Relaxed structures from a DFT study of S substituting for Co at the coincidence interface of B20 CoSi(001) with O-terminated α-quartz SiO2(0001)

They can include metastable forms and reference structures, such as a clean host or a free molecule. Learned potentials proposed many of the starting structures, and made any amorphous part.

A periodic cell (Co80O84SSi116), relaxed in r2SCAN with the first 53 atoms held:
281
Lattice="8.7644 0 0 -4.3822 17.5288 0 0.4487 0.4788 22.386" pbc="T T T"
Si 4.961 2.106 0.055
Si 5.24 7.024 0.192
Co 1.742 8.999 0.379
Si 0.798 11.449 0.407
Si 0.875 2.585 0.453
Si -3.545 15.672 0.505
Si 0.904 15.664 0.513
Co 1.72 0.313 0.612
Co 6.08 4.742 0.554
Co 1.71 4.808 0.555
Si 0.775 6.864 0.585
Co 6.117 9.206 0.722
Co 1.696 13.531 0.729
Co 6.09 0.322 0.773
Co -2.66 13.545 0.801
Si -0.496 4.602 1.247
Si 8.269 0.207 1.279
Si -0.508 8.976 1.32
Si 3.877 13.313 1.329
Si 3.868 0.141 1.441
Co 3.057 2.437 1.383
Si 3.843 4.599 1.356
Co -1.408 6.84 1.446
Co 3.075 6.915 1.446
Si 3.875 9.056 1.356
Co -1.292 11.284 1.366
Si -0.504 13.457 1.439
Co 7.423 2.461 1.516
Co 2.893 11.208 1.535
Co -1.381 15.606 1.588
Co 3.031 15.618 1.562
Si 5.923 9.866 20.24
Si 1.779 1.91 20.289
Si 1.935 6.838 20.293
Si 1.665 12.05 20.29
Si -2.712 14.77 20.303
Si 1.408 17.558 20.334
Si 5.902 5.007 20.362
O 5.599 11.293 20.96
O 2.257 5.487 21.055
O 2.32 0.68 21.152
O 5.605 1.396 21.216
O 0.958 2.953 21.24
O -2.026 13.551 21.185
O 5.63 6.295 21.336
O 5.339 15.816 21.296
O 1.158 16.252 21.252
O 1.503 8 21.426
O 6.083 8.739 21.401
O 1.635 10.843 21.438
O 1.351 13.187 21.415
O 6.093 3.86 21.544
Si -2.283 12.115 22.076
Co 0.837 1.569 2.683
Co 5.189 1.594 2.731
Si 1.704 3.802 2.687
Si 6.033 3.797 2.652
Co 0.832 5.946 2.71
Co 5.178 5.956 2.688
Si 1.683 8.2 2.691
Si 6.035 8.175 2.732
Co 0.751 10.287 2.694
Co 5.194 10.338 2.791
Si -2.732 12.513 2.78
Si 1.659 12.566 2.79
Co -3.604 14.712 2.782
Co 0.806 14.727 2.839
Si -2.719 16.946 2.781
Si 1.688 16.943 2.811
Si -1.338 5.956 3.527
Si 3.057 5.984 3.544
Si -1.362 10.353 3.543
Si 3.052 1.592 3.555
Si 7.442 1.594 3.563
Co -0.409 3.734 3.591
Co 3.928 3.722 3.602
Co -0.454 8.098 3.616
Co 3.932 8.12 3.639
Si 3.04 10.354 3.585
Si -1.345 14.733 3.649
Si 3.048 14.733 3.626
Co -0.461 12.48 3.674
Co 3.917 12.484 3.68
Co -0.452 16.874 3.701
Co 3.951 16.888 3.673
Co 1.746 0.279 4.934
Co 6.131 0.273 4.935
Si 0.875 2.408 4.939
Si 5.251 2.408 4.93
Co 1.746 4.643 4.869
Co 6.116 4.636 4.855
Si 0.867 6.782 4.929
Si 5.239 6.773 4.926
Co 1.72 9.022 4.881
Co 6.089 9.028 4.909
Si 0.853 11.159 4.959
Si 5.228 11.17 4.995
Co -2.648 13.406 4.954
Co 1.734 13.406 4.961
Si -3.515 15.563 5.01
Si 0.869 15.571 5.027
Si -0.508 4.602 5.72
Si 3.875 4.591 5.734
Si -0.533 8.976 5.739
Si 3.858 0.214 5.838
Si 8.255 0.23 5.804
Co 3.013 2.437 5.827
Co 7.393 2.469 5.783
Co -1.397 6.825 5.776
Co 2.996 6.843 5.811
Si 3.845 8.979 5.778
Co -1.396 11.222 5.844
Co 2.975 11.214 5.836
Si -0.499 13.354 5.828
Si 3.872 13.366 5.816
Co -1.38 15.619 5.893
Co 3.012 15.633 5.852
Co 5.202 1.532 7.056
Co 0.781 1.556 7.084
Si 1.686 3.746 7.111
Co 0.819 5.905 7.069
Co 5.18 5.914 7.069
Si 6.028 8.148 7.123
Co 0.786 10.272 7.058
Co 5.121 10.282 7.133
Co 0.837 14.699 7.126
Co 5.187 14.703 7.149
Si 6.077 3.736 7.151
Si 1.667 8.147 7.155
Si -2.722 12.524 7.203
Si 1.683 12.544 7.244
Si -2.703 16.943 7.214
Si 1.685 16.971 7.263
Si 7.391 1.557 7.946
Co 3.936 3.747 7.91
Co -0.432 3.762 7.942
Si 3.031 5.955 7.933
Si 7.438 5.96 7.912
Co -0.491 8.077 7.933
Si -1.298 14.642 7.936
Si 3.008 14.758 7.923
Si 2.93 10.319 7.962
Si -1.307 10.355 7.978
Co 3.887 12.479 8.017
Si 3.169 1.609 8.07
Co 3.874 8.1 8.095
Co -0.473 12.44 8.063
Co 3.909 16.954 8.065
Co -0.442 16.879 8.162
Co 1.687 0.413 9.218
Co 6.145 4.686 9.199
Co 6.119 9.083 9.225
Co 1.7 4.634 9.257
Si 5.27 6.782 9.343
Co -2.788 13.404 9.344
Si 0.8 6.756 9.399
Co 1.69 8.894 9.427
Si 5.171 11.127 9.432
Co 1.731 16.113 9.426
Si 0.78 2.447 9.515
Co 5.417 0.884 9.582
Co 2.039 13.564 9.572
Si -2.67 15.787 9.738
Co 3.997 15.153 9.823
Co 7.213 2.617 9.858
Si 4.019 4.67 9.919
Si -0.521 8.874 10.028
Co 2.71 11.16 10.021
S 0.573 12.145 10.003
Co -0.644 14.936 10.035
Co 3.091 2.526 10.106
Co -1.373 6.873 10.133
Si -0.511 4.681 10.168
Co 2.959 6.682 10.21
Si 3.918 9.079 10.164
Si 3.239 17.685 10.184
Si 4.03 13.031 10.519
Si -0.872 17.624 10.485
Si -1.339 12.91 10.818
Si 1.794 14.918 11.277
Si 5.684 2.13 11.392
Si 1.905 5.089 11.409
Si 1.55 9.901 11.442
O 4.029 8.13 11.593
O 3.822 17.711 11.751
O 0.224 4.914 11.899
O 4.249 2.718 12.008
O 7.103 6.717 12.013
O 0.247 15.057 11.963
O 0.07 10.225 12.107
O 4.177 12.75 12.145
O -1.111 17.235 12.108
O -1.511 12.299 12.318
O 2.605 14.806 12.696
O 6.519 1.891 12.8
O 2.557 4.529 12.79
Si -0.663 5.944 12.948
O 2.33 9.567 12.855
Si -0.438 16.1 13.05
Si 7.878 1.028 13.101
Si 3.591 8.586 13.112
Si -0.62 11.234 13.172
Si 3.661 3.481 13.333
Si 3.659 13.742 13.312
O 0.355 1.963 13.576
O 0.496 6.837 13.646
O 4.805 9.349 13.825
O 4.88 14.591 13.885
O 7.406 4.99 14.049
O 3.067 7.357 14.021
O 0.496 12.07 13.968
O -1.395 15.223 14.005
O 0.659 16.832 13.954
O 4.827 4.278 14.075
O -1.517 10.322 14.121
O 2.918 2.392 14.244
O 3.159 17.558 14.329
O 2.985 12.844 14.463
Si 1.432 2.043 14.796
Si 1.648 7.043 14.763
Si 6.006 9.627 14.866
Si -2.624 14.621 14.87
Si 6.155 4.539 14.961
Si 1.634 12.251 15.102
Si 1.8 17.086 15.063
O 1.497 0.599 15.487
O 6.491 8.235 15.525
O -2.354 13.132 15.466
O 1.824 5.703 15.625
O 6.543 3.176 15.718
O 1.232 8.281 15.713
O 1.986 10.823 15.748
O 2.115 15.704 15.83
O 1.052 3.184 15.873
O 5.816 5.713 16.016
O 5.518 10.665 16.002
O 5.658 0.703 16.078
O -2.978 15.564 16.12
O 1.081 13.287 16.212
Si 1.486 9.577 16.637
Si 5.889 12.112 16.625
Si 1.422 4.54 16.672
Si 6.082 7.162 16.669
Si -3.015 17.069 16.691
Si 6.013 2.105 16.811
Si 1.502 14.685 16.923
O 4.527 12.636 17.316
O 4.711 7.663 17.354
O 0.101 9.991 17.359
O 4.702 2.7 17.53
O 0.094 4.952 17.491
O 4.353 17.25 17.489
O 0.183 15.343 17.56
O -1.712 17.25 17.622
O 2.694 4.381 17.65
O 2.627 9.27 17.726
O -1.683 11.937 17.712
O 7.275 7.053 17.756
O 7.202 1.871 17.87
O 2.638 14.378 18.029
Si 3.817 8.454 18.435
Si -0.63 10.944 18.437
Si 3.783 3.576 18.531
Si -0.535 6 18.547
Si -0.671 16.368 18.481
Si 8.171 0.788 18.581
Si 3.786 13.37 18.55
O 0.707 1.534 19.133
O 0.333 17.448 19.137
O 4.737 9.523 19.224
O 0.465 11.832 19.234
O 4.746 4.632 19.324
O 0.658 6.791 19.276
O 4.915 14.18 19.342
O 3.209 7.401 19.474
O -1.429 9.991 19.47
O 3.051 12.266 19.499
O -1.503 15.438 19.495
O 3.047 2.632 19.579
O 7.303 5.192 19.602
O 2.909 17.564 19.712

A periodic cell (Co80O84SSi116), relaxed in r2SCAN with the first 53 atoms held:
281
Lattice="8.7644 0 0 -4.3822 17.5288 0 0.4487 0.4788 22.386" pbc="T T T"
Si 4.961 2.106 0.055
Si 5.24 7.024 0.192
Co 1.742 8.999 0.379
Si 0.798 11.449 0.407
Si 0.875 2.585 0.453
Si -3.545 15.672 0.505
Si 0.904 15.664 0.513
Co 1.72 0.313 0.612
Co 6.08 4.742 0.554
Co 1.71 4.808 0.555
Si 0.775 6.864 0.585
Co 6.117 9.206 0.722
Co 1.696 13.531 0.729
Co 6.09 0.322 0.773
Co -2.66 13.545 0.801
Si -0.496 4.602 1.247
Si 8.269 0.207 1.279
Si -0.508 8.976 1.32
Si 3.877 13.313 1.329
Si 3.868 0.141 1.441
Co 3.057 2.437 1.383
Si 3.843 4.599 1.356
Co -1.408 6.84 1.446
Co 3.075 6.915 1.446
Si 3.875 9.056 1.356
Co -1.292 11.284 1.366
Si -0.504 13.457 1.439
Co 7.423 2.461 1.516
Co 2.893 11.208 1.535
Co -1.381 15.606 1.588
Co 3.031 15.618 1.562
Si 5.923 9.866 20.24
Si 1.779 1.91 20.289
Si 1.935 6.838 20.293
Si 1.665 12.05 20.29
Si -2.712 14.77 20.303
Si 1.408 17.558 20.334
Si 5.902 5.007 20.362
O 5.599 11.293 20.96
O 2.257 5.487 21.055
O 2.32 0.68 21.152
O 5.605 1.396 21.216
O 0.958 2.953 21.24
O -2.026 13.551 21.185
O 5.63 6.295 21.336
O 5.339 15.816 21.296
O 1.158 16.252 21.252
O 1.503 8 21.426
O 6.083 8.739 21.401
O 1.635 10.843 21.438
O 1.351 13.187 21.415
O 6.093 3.86 21.544
Si -2.283 12.115 22.076
Si 6.037 3.795 2.649
Co 0.837 1.568 2.684
Co 5.194 1.592 2.732
Si 1.708 3.8 2.685
Co 0.839 5.946 2.705
Co 5.185 5.957 2.679
Si 1.689 8.205 2.687
Si 6.04 8.178 2.725
Co 0.755 10.291 2.693
Co 5.198 10.346 2.788
Si -2.729 12.521 2.783
Si 1.664 12.571 2.799
Co 0.807 14.725 2.848
Co 5.156 14.713 2.789
Si -2.722 16.944 2.784
Si 1.69 16.94 2.816
Si -1.33 5.954 3.519
Si 3.067 5.981 3.534
Si -1.353 10.365 3.543
Si 3.058 1.591 3.554
Si 7.446 1.59 3.568
Co -0.406 3.73 3.589
Co 3.938 3.718 3.597
Co -0.443 8.102 3.611
Co 3.939 8.123 3.629
Si 3.046 10.363 3.585
Si 3.044 14.738 3.645
Co -0.459 12.492 3.682
Co 3.916 12.489 3.692
Si -1.345 14.742 3.658
Co -0.445 16.872 3.705
Co 3.949 16.881 3.69
Co 6.133 4.631 4.848
Co 1.748 0.287 4.929
Co 6.141 0.266 4.945
Si 0.88 2.413 4.938
Si 5.268 2.404 4.933
Co 1.761 4.64 4.862
Si 0.883 6.783 4.914
Si 5.258 6.77 4.907
Co 1.732 9.036 4.878
Co 6.103 9.029 4.89
Si 0.857 11.172 4.965
Si 5.246 11.182 4.99
Co -2.655 13.423 4.96
Co 1.736 13.407 4.982
Si -3.52 15.566 5.035
Si 0.869 15.565 5.052
Si -0.495 4.601 5.713
Si 3.896 4.591 5.721
Si -0.528 8.985 5.729
Si 3.884 0.219 5.832
Si 8.241 0.217 5.835
Co 3.031 2.444 5.82
Co 7.401 2.461 5.8
Co -1.374 6.826 5.753
Co 3.018 6.832 5.785
Si 3.871 8.977 5.757
Co -1.381 11.231 5.843
Co 2.971 11.225 5.847
Si -0.517 13.38 5.84
Si 3.874 13.369 5.839
Co -1.372 15.63 5.911
Co 2.996 15.628 5.907
Co 0.84 5.91 7.047
Co 5.213 5.914 7.045
Co 5.239 1.521 7.062
Co 0.763 1.573 7.071
Si 1.707 3.755 7.105
Si 1.693 8.12 7.125
Si 6.058 8.142 7.086
Co 0.815 10.233 7.06
Co 5.173 10.284 7.102
Si 6.108 3.736 7.159
Si -2.712 12.561 7.206
Co 0.825 14.677 7.167
Co 5.202 14.729 7.181
Si -2.685 17.015 7.153
Si 1.672 16.939 7.34
Si 1.646 12.468 7.371
Co -0.408 3.792 7.93
Co 3.968 3.77 7.905
Si -1.288 5.995 7.9
Si 3.058 5.951 7.914
Co -0.452 8.091 7.926
Si 3 10.26 7.902
Si 7.427 1.531 8.021
Si 3.224 1.649 8.038
Co 3.901 8.065 8.025
Si -1.256 10.388 7.988
Co 3.905 12.451 7.995
Si 2.98 14.647 7.959
Co -0.531 12.575 8.058
Si -1.273 14.696 8.052
Co -0.477 16.851 8.191
Co 3.952 16.891 8.159
Co 1.753 0.52 9.174
Co 1.72 4.667 9.243
Co 6.187 4.737 9.18
Co 6.129 9.041 9.168
Si 5.314 6.804 9.313
Si 0.834 6.797 9.409
Co 1.753 8.895 9.373
Si 5.191 11.093 9.427
Co -2.771 13.334 9.409
Si -2.969 15.914 9.372
Co 1.674 15.907 9.439
Si 0.79 2.507 9.506
Co 0.626 11.055 9.467
Co 5.555 0.779 9.582
Co 1.913 13.308 9.556
Co 7.187 2.721 9.845
Si 4.063 4.692 9.914
Co 2.882 11.027 9.943
Si -0.513 9.098 9.987
Co 3.82 14.925 9.957
Co 3.126 2.552 10.102
Co -1.312 6.985 10.125
Si 4.001 9.006 10.136
Si -0.485 4.74 10.165
Co 2.995 6.68 10.213
Si -1.052 12.252 10.327
Si 3.145 17.346 10.282
Si -0.835 17.735 10.452
Si 3.935 12.816 10.645
S -2.988 14.773 11.129
Si 1.584 14.633 11.31
Si 5.715 2.094 11.372
Si 1.927 5.092 11.398
Si 1.588 9.986 11.42
O 4.034 8.048 11.57
O 3.84 17.671 11.744
O 0.235 4.947 11.88
O 4.271 2.698 11.978
O 7.138 6.777 11.982
O -1.271 12.081 11.955
O 0.126 14.908 12.012
O -1.085 17.173 11.993
O 0.144 9.927 12.247
O 4.173 12.619 12.269
O 2.488 14.606 12.69
O 6.527 1.845 12.787
O 2.554 4.487 12.769
O 2.497 9.703 12.771
Si -0.675 5.959 12.93
Si -0.491 16.036 13
Si 7.872 0.974 13.1
Si 3.616 8.585 13.073
Si -0.568 11.135 13.074
Si 3.658 3.437 13.31
Si 3.599 13.655 13.376
O 0.344 1.91 13.579
O 0.463 6.822 13.68
O 4.863 9.259 13.803
O 0.494 12.036 13.886
O 0.599 16.8 13.91
O 7.362 4.968 13.975
O 3.011 7.394 13.982
O 4.746 14.583 13.986
O -1.517 15.284 13.998
O 4.8 4.242 14.079
O -1.569 10.402 14.073
O 2.91 2.335 14.202
O 3.122 17.493 14.304
O 2.96 12.776 14.556
Si 1.432 2.006 14.789
Si 1.635 7.026 14.768
Si 6.025 9.629 14.847
Si 6.141 4.532 14.935
Si -2.694 14.625 14.887
Si 1.74 17.05 15.021
Si 1.561 12.207 15.093
O 1.485 0.571 15.498
O 6.553 8.264 15.539
O -2.376 13.129 15.451
O 1.855 5.671 15.599
O 6.542 3.182 15.712
O 1.883 10.774 15.737
O 1.212 8.221 15.763
O 2.045 15.673 15.802
O 1.071 3.165 15.855
O 5.638 0.699 16.028
O 5.829 5.736 15.965
O 5.5 10.653 15.979
O 0.99 13.255 16.189
O -2.994 15.537 16.173
Si 5.891 12.096 16.607
Si 1.439 4.521 16.657
Si 6.107 7.17 16.65
Si 1.463 9.532 16.66
Si -3.017 17.051 16.712
Si 6.007 2.087 16.784
Si 1.461 14.643 16.898
O 4.731 7.66 17.341
O 4.547 12.607 17.336
O 0.095 9.925 17.416
O 4.706 2.681 17.524
O 0.114 4.942 17.48
O 4.355 17.234 17.514
O 2.705 4.365 17.641
O 0.172 15.316 17.578
O -1.707 17.247 17.631
O 7.284 7.03 17.748
O 2.649 9.269 17.711
O -1.665 11.907 17.677
O 7.197 1.844 17.841
O 2.627 14.329 17.975
Si 3.83 8.445 18.424
Si -0.626 10.932 18.443
Si 3.792 3.562 18.526
Si -0.526 5.982 18.54
Si 3.789 13.361 18.542
Si -0.668 16.36 18.485
Si 8.17 0.786 18.584
O 0.701 1.546 19.133
O 0.341 17.442 19.132
O 4.746 9.513 19.22
O 0.469 11.833 19.228
O 4.75 4.622 19.322
O 0.658 6.779 19.278
O 4.903 14.193 19.34
O 3.207 7.397 19.464
O -1.424 10.001 19.493
O 3.054 12.271 19.51
O -1.5 15.441 19.509
O 3.05 2.626 19.579
O 7.306 5.182 19.599
O 2.912 17.573 19.725

A periodic cell (Co80O84SSi116), relaxed in r2SCAN with the first 53 atoms held:
281
Lattice="8.7644 0 0 -4.3822 17.5288 0 0.4487 0.4788 22.386" pbc="T T T"
Si 4.961 2.106 0.055
Si 5.24 7.024 0.192
Co 1.742 8.999 0.379
Si 0.798 11.449 0.407
Si 0.875 2.585 0.453
Si -3.545 15.672 0.505
Si 0.904 15.664 0.513
Co 1.72 0.313 0.612
Co 6.08 4.742 0.554
Co 1.71 4.808 0.555
Si 0.775 6.864 0.585
Co 6.117 9.206 0.722
Co 1.696 13.531 0.729
Co 6.09 0.322 0.773
Co -2.66 13.545 0.801
Si -0.496 4.602 1.247
Si 8.269 0.207 1.279
Si -0.508 8.976 1.32
Si 3.877 13.313 1.329
Si 3.868 0.141 1.441
Co 3.057 2.437 1.383
Si 3.843 4.599 1.356
Co -1.408 6.84 1.446
Co 3.075 6.915 1.446
Si 3.875 9.056 1.356
Co -1.292 11.284 1.366
Si -0.504 13.457 1.439
Co 7.423 2.461 1.516
Co 2.893 11.208 1.535
Co -1.381 15.606 1.588
Co 3.031 15.618 1.562
Si 5.923 9.866 20.24
Si 1.779 1.91 20.289
Si 1.935 6.838 20.293
Si 1.665 12.05 20.29
Si -2.712 14.77 20.303
Si 1.408 17.558 20.334
Si 5.902 5.007 20.362
O 5.599 11.293 20.96
O 2.257 5.487 21.055
O 2.32 0.68 21.152
O 5.605 1.396 21.216
O 0.958 2.953 21.24
O -2.026 13.551 21.185
O 5.63 6.295 21.336
O 5.339 15.816 21.296
O 1.158 16.252 21.252
O 1.503 8 21.426
O 6.083 8.739 21.401
O 1.635 10.843 21.438
O 1.351 13.187 21.415
O 6.093 3.86 21.544
Si -2.283 12.115 22.076
Co 0.835 1.569 2.684
Co 5.189 1.592 2.735
Si 1.705 3.801 2.685
Si 6.035 3.795 2.652
Co 0.836 5.948 2.707
Co 5.184 5.957 2.684
Si 1.687 8.204 2.691
Si 6.038 8.177 2.729
Co 0.752 10.29 2.698
Co 5.193 10.341 2.795
Si -2.74 12.514 2.779
Si 1.654 12.565 2.791
Co 0.797 14.728 2.838
Co 5.147 14.71 2.786
Si -2.727 16.945 2.782
Si 1.685 16.945 2.812
Si -1.332 5.955 3.523
Si 3.066 5.982 3.537
Si -1.36 10.359 3.546
Si 3.048 1.593 3.556
Si 7.439 1.589 3.566
Co -0.409 3.728 3.592
Co 3.935 3.72 3.599
Co -0.447 8.104 3.618
Co 3.938 8.124 3.639
Si 3.04 10.359 3.588
Si -1.361 14.736 3.646
Si 3.034 14.735 3.635
Co -0.471 12.482 3.673
Co 3.907 12.48 3.688
Co -0.458 16.885 3.692
Co 3.938 16.889 3.674
Co 1.73 0.277 4.935
Co 6.127 0.271 4.947
Si 0.871 2.405 4.94
Si 5.253 2.403 4.942
Co 1.754 4.643 4.861
Co 6.129 4.631 4.855
Si 0.881 6.787 4.918
Si 5.257 6.772 4.915
Co 1.731 9.038 4.886
Co 6.098 9.033 4.903
Si 0.847 11.171 4.967
Si 5.235 11.177 5.004
Co -2.683 13.41 4.951
Co 1.721 13.403 4.958
Si -3.551 15.563 5.015
Si 0.852 15.575 5.009
Si -0.5 4.6 5.716
Si 3.892 4.59 5.727
Si -0.535 8.987 5.74
Si 3.861 0.222 5.834
Si 8.241 0.214 5.827
Co 3.016 2.443 5.814
Co 7.392 2.456 5.796
Co -1.375 6.826 5.763
Co 3.02 6.831 5.788
Si 3.868 8.983 5.776
Si -0.545 13.375 5.804
Si 3.855 13.352 5.823
Co -1.395 11.236 5.872
Co 2.958 11.226 5.865
Co -1.408 15.639 5.855
Co 2.973 15.638 5.877
Co 0.835 5.912 7.045
Co 5.195 1.535 7.082
Co 0.776 1.559 7.09
Si 1.704 3.767 7.085
Co 5.219 5.91 7.053
Si 1.705 8.122 7.129
Si 6.069 8.155 7.099
Co 0.811 10.231 7.059
Co 5.16 10.298 7.132
Co 0.774 14.69 7.093
Si 6.09 3.73 7.166
Si -2.749 12.559 7.237
Co 5.124 14.728 7.162
Si -2.72 16.957 7.204
Si 1.644 16.93 7.321
Si 1.62 12.496 7.363
Si 7.378 1.554 7.938
Co -0.404 3.776 7.934
Co 3.947 3.753 7.907
Si -1.288 5.99 7.912
Si 3.07 5.953 7.917
Co -0.434 8.087 7.935
Si 2.988 10.283 7.948
Si 2.876 14.599 7.867
Si -1.405 14.748 7.926
Si 3.14 1.645 8.045
Co 3.921 8.062 8.038
Si -1.234 10.433 8.054
Co 3.836 12.497 8.059
Co -0.533 12.62 8.052
Co -0.493 16.879 8.136
Co 3.908 16.908 8.19
Co 1.714 0.396 9.234
Co 1.724 4.674 9.221
Co 6.197 4.701 9.194
Co 6.169 9.044 9.179
Si 5.336 6.788 9.316
Si 0.881 2.508 9.448
Si 0.849 6.79 9.413
Co 1.786 8.868 9.383
Co 0.715 11.021 9.405
Si 5.262 11.114 9.447
Co -2.72 13.44 9.361
Si -3.098 15.758 9.522
Co 5.987 0.396 9.56
Co 0.109 14.686 9.556
Co 3.674 14.832 9.793
Co 7.301 2.626 9.851
Si 4.073 4.666 9.915
Si -0.478 9.086 10.008
Co 2.993 10.966 10.032
Co 1.811 13.025 9.95
Co 3.047 2.557 10.143
Co -1.295 6.976 10.132
Si 8.364 0.597 10.227
Si -0.477 4.733 10.15
Co 3.015 6.659 10.222
Si 4.07 8.975 10.163
S 1.858 15.888 10.27
Si -0.692 12.611 10.363
Si -0.72 17.742 10.354
Si 4.087 12.827 10.668
Si 5.807 1.965 11.319
Si 1.97 5.033 11.383
Si 1.642 9.928 11.417
O 4.065 8.003 11.592
Si 1.437 14.284 11.699
O 4.096 17.715 11.829
O 4.334 2.573 11.919
O 0.274 4.909 11.866
O -1.134 12.149 11.903
O -0.908 17.052 11.87
O 7.193 6.766 11.994
O 0.146 9.914 12.161
O 4.422 12.717 12.282
O 0.053 14.695 12.449
O 2.614 4.392 12.732
O 6.59 1.779 12.764
O 2.478 9.619 12.808
Si -0.606 5.942 12.922
O 2.496 14.451 12.914
Si -0.5 11.155 13.012
Si 7.967 0.987 13.147
Si 3.657 8.556 13.092
Si -0.475 16.078 13.103
Si 3.741 3.351 13.255
Si 3.735 13.579 13.458
O 0.557 6.803 13.639
O 0.37 1.989 13.668
O 4.904 9.291 13.768
O 0.642 11.973 13.82
O 0.649 16.883 13.929
O 4.891 4.18 13.991
O 7.44 4.968 13.989
O 3.095 7.377 14.042
O -1.529 10.456 14.014
O 4.786 14.621 14.04
O -1.594 15.562 14.145
O 2.983 2.288 14.193
O 3.194 17.496 14.333
O 3.147 12.587 14.581
Si 1.509 2.008 14.827
Si 1.687 7.011 14.772
Si 6.067 9.684 14.806
Si 6.178 4.552 14.903
Si -2.687 14.717 14.976
Si 1.796 17.098 15.044
Si 1.669 12.16 15.068
O 1.536 0.559 15.509
O 6.576 8.329 15.535
O -2.308 13.216 15.493
O 1.881 5.655 15.602
O 6.569 3.246 15.758
O 1.219 8.195 15.761
O 1.884 10.745 15.777
O 2.072 15.722 15.829
O 1.187 3.142 15.926
O 5.809 5.798 15.865
O 5.541 10.726 15.918
O 5.7 0.753 16.042
O 1.081 13.28 16.084
O -3.071 15.546 16.293
Si 6.113 7.201 16.609
Si 5.927 12.141 16.602
Si 1.466 4.535 16.688
Si 1.456 9.497 16.679
Si 6.01 2.146 16.808
Si -3.035 17.085 16.755
Si 1.476 14.649 16.872
O 4.742 7.671 17.327
O 4.574 12.622 17.34
O 0.085 9.888 17.427
O 4.667 2.715 17.493
O 0.113 4.942 17.47
O 0.154 15.29 17.54
O 4.315 17.328 17.494
O 2.701 4.438 17.713
O 7.285 7.018 17.708
O 2.636 9.237 17.735
O -1.641 11.907 17.676
O -1.721 17.256 17.675
O 7.154 1.923 17.921
O 2.618 14.319 17.97
Si 3.839 8.43 18.428
Si -0.62 10.919 18.444
Si 3.784 3.577 18.539
Si -0.528 5.987 18.527
Si 3.791 13.363 18.54
Si -0.664 16.339 18.477
Si 8.146 0.842 18.604
O 0.698 1.573 19.134
O 0.364 17.411 19.114
O 4.75 9.507 19.218
O 0.481 11.822 19.219
O 4.756 4.618 19.328
O 0.66 6.783 19.269
O 4.894 14.204 19.345
O 3.223 7.381 19.471
O -1.422 10.001 19.5
O 3.056 12.272 19.508
O -1.487 15.419 19.508
O 3.057 2.617 19.58
O 7.302 5.197 19.593
O 2.919 17.589 19.74
